Relaxed point defects in KBiTe2 (Fd-3m)

Each is one defect in a periodic cell, named by the atoms that it adds and removes. Nearby atoms may have rearranged, and its site needn't be the most stable one. Unless it was free, the lattice is the bulk crystal's, which may come from another functional.

One Bi vacancy (Bi15K16Te32), relaxed in r2SCAN:
63
Lattice="0 13.3152 0 -13.3152 0 0 -13.3152 13.3152 13.3152" pbc="T T T"
K -13.259 0.026 0.023
Bi -3.308 3.31 0.048
Bi -13.225 6.682 0.019
Te -10.136 6.789 0.09
Te -13.103 9.866 0.118
Te -3.421 0.188 0.185
Te -6.51 3.172 0.165
Te -13.316 6.845 3.181
Te -10.135 9.797 3.176
Te -6.504 13.482 3.175
Bi -6.686 3.301 3.3
Te -3.509 3.266 3.258
Bi -13.3 10.012 3.331
K -6.657 10.015 3.302
K -9.985 13.28 3.312
Bi -16.622 13.365 3.317
K -13.343 3.363 3.362
Te -9.871 3.439 3.439
Bi -10.114 6.613 3.449
K -3.496 6.757 3.431
Te -16.483 10.208 3.472
Te -13.453 13.205 3.496
Te -6.925 6.535 3.602
Te -10.353 6.441 6.44
Te -13.353 10.154 6.486
Te -16.489 13.188 6.517
Te -6.928 16.907 6.531
K -9.847 9.883 6.64
K -6.662 13.279 6.641
Bi -10.112 16.761 6.61
Te -19.719 19.88 6.567
K -13.705 6.696 6.692
Bi -16.518 10.152 6.67
Bi -13.234 13.337 6.674
Te -19.631 9.7 6.764
Te -10.134 13.41 6.787
Te -13.319 16.499 6.845
K -16.812 16.743 6.752
Te -19.633 20.082 9.714
Te -10.134 16.491 9.796
Te -16.664 23.122 9.81
Bi -9.958 13.306 9.928
Te -13.104 13.434 9.862
K -23.161 19.956 9.879
Bi -19.881 23.247 9.935
K -13.188 9.961 9.96
K -16.576 13.295 10.018
K -19.972 16.62 10.011
Bi -13.302 16.646 10.01
Te -23.045 10.109 10.108
Te -20.053 13.144 10.106
Te -16.482 16.783 10.207
Te -13.353 19.802 10.152
Bi -16.519 19.986 10.172
Te -23.101 13.149 13.147
Te -20.054 23.419 13.143
Te -13.457 16.813 13.204
Te -16.495 19.84 13.185
Bi -19.994 13.27 13.267
K -23.306 16.629 13.281
K -19.981 19.953 13.291
Bi -23.271 23.25 13.302
K -16.576 23.338 13.298
